Relaxed structures from a DFT study of these cases:
- perovskite BaTiO3 with 5 Ca for Ba in 8 formula units; one quasi-random cell, stress-free
- perovskite CaTiO3; stress-free

They can include metastable forms, forms that only their symmetry keeps from distorting, and reference structures, such as a clean host or a free molecule. Many lattices were held, and may come from another functional. Learned potentials proposed many of the starting structures, and made any amorphous part.

A crystal, started in the perovskite structure (Ba3Ca5Ti8O24), loosely relaxed in PBEsol with the lattice free:
{"group": "P4mm", "cell": {"a": 7.674, "c": 8.147}, "sites": [["Ba", "1b", 0.5, 0.5, 0.9951], ["Ba", "2c", 0, 0.5, 0.99], ["Ca", "1a", 0, 0, 0.4883], ["Ca", "1a", 0, 0, 0.9264], ["Ca", "1b", 0.5, 0.5, 0.4388], ["Ca", "2c", 0, 0.5, 0.4757], ["O", "4d", 0.2151, 0.2151, 0.0221], ["O", "4d", 0.2845, 0.2845, 0.5037], ["O", "4e", 0, 0.2473, 0.7195], ["O", "4e", 0, 0.2513, 0.3081], ["O", "4f", 0.2462, 0.5, 0.2432], ["O", "4f", 0.2476, 0.5, 0.7735], ["Ti", "4d", 0.2426, 0.2426, 0.2428], ["Ti", "4d", 0.2559, 0.2559, 0.7176]]}

A crystal, started in the perovskite structure (Ba3Ca5Ti8O24), relaxed in PBEsol with the lattice free:
{"group": "Pmm2", "cell": {"a": 7.693, "b": 7.706, "c": 8.004}, "sites": [["Ba", "1a", 0, 0, 0.9975], ["Ba", "1b", 0, 0.5, 0.0013], ["Ba", "1b", 0, 0.5, 0.4987], ["Ca", "1a", 0, 0, 0.5492], ["Ca", "1c", 0.5, 0, 0.0082], ["Ca", "1c", 0.5, 0, 0.5164], ["Ca", "1d", 0.5, 0.5, 0.0601], ["Ca", "1d", 0.5, 0.5, 0.5071], ["O", "2e", 0.2694, 0, 0.7615], ["O", "2e", 0.2731, 0, 0.2052], ["O", "2f", 0.2554, 0.5, 0.2619], ["O", "2f", 0.2589, 0.5, 0.7085], ["O", "2g", 0, 0.2442, 0.754], ["O", "2g", 0, 0.2463, 0.2222], ["O", "2h", 0.5, 0.251, 0.6856], ["O", "2h", 0.5, 0.2587, 0.276], ["O", "4i", 0.2236, 0.2087, 0.4872], ["O", "4i", 0.2906, 0.2734, 0.9821], ["Ti", "4i", 0.251, 0.2413, 0.2658], ["Ti", "4i", 0.2623, 0.2529, 0.7562]]}

A crystal, started in the perovskite structure (Ba3Ca5Ti8O24), relaxed in r2SCAN+rVV10 with the lattice free:
{"group": "Pmm2", "cell": {"a": 7.715, "b": 7.728, "c": 7.992}, "sites": [["Ba", "1a", 0, 0, 0.9971], ["Ba", "1b", 0, 0.5, 0.0002], ["Ba", "1b", 0, 0.5, 0.4985], ["Ca", "1a", 0, 0, 0.545], ["Ca", "1c", 0.5, 0, 0.0062], ["Ca", "1c", 0.5, 0, 0.5128], ["Ca", "1d", 0.5, 0.5, 0.0555], ["Ca", "1d", 0.5, 0.5, 0.5043], ["O", "2e", 0.2701, 0, 0.7616], ["O", "2e", 0.274, 0, 0.208], ["O", "2f", 0.2566, 0.5, 0.262], ["O", "2f", 0.2595, 0.5, 0.7111], ["O", "2g", 0, 0.2435, 0.7532], ["O", "2g", 0, 0.2457, 0.2249], ["O", "2h", 0.5, 0.2511, 0.6874], ["O", "2h", 0.5, 0.2587, 0.2766], ["O", "4i", 0.2254, 0.2095, 0.4876], ["O", "4i", 0.2902, 0.2717, 0.9828], ["Ti", "4i", 0.2517, 0.2415, 0.2653], ["Ti", "4i", 0.2627, 0.2523, 0.7555]]}

A crystal, started in the perovskite structure (Ba3Ca5Ti8O24), relaxed in LDA with the lattice free:
{"group": "Pmm2", "cell": {"a": 7.637, "b": 7.659, "c": 7.836}, "sites": [["Ba", "1a", 0, 0, 0.9971], ["Ba", "1b", 0, 0.5, 0.4978], ["Ba", "1b", 0, 0.5, 0], ["Ca", "1a", 0, 0, 0.5447], ["Ca", "1c", 0.5, 0, 0.0006], ["Ca", "1c", 0.5, 0, 0.5084], ["Ca", "1d", 0.5, 0.5, 0.0567], ["Ca", "1d", 0.5, 0.5, 0.5048], ["O", "2e", 0.2699, 0, 0.7646], ["O", "2e", 0.279, 0, 0.2072], ["O", "2f", 0.2539, 0.5, 0.2614], ["O", "2f", 0.2608, 0.5, 0.7098], ["O", "2g", 0, 0.2445, 0.7547], ["O", "2g", 0, 0.2445, 0.2234], ["O", "2h", 0.5, 0.2492, 0.6851], ["O", "2h", 0.5, 0.2637, 0.282], ["O", "4i", 0.2228, 0.2083, 0.4896], ["O", "4i", 0.291, 0.2726, 0.986], ["Ti", "4i", 0.2522, 0.2422, 0.2626], ["Ti", "4i", 0.2621, 0.252, 0.7536]]}
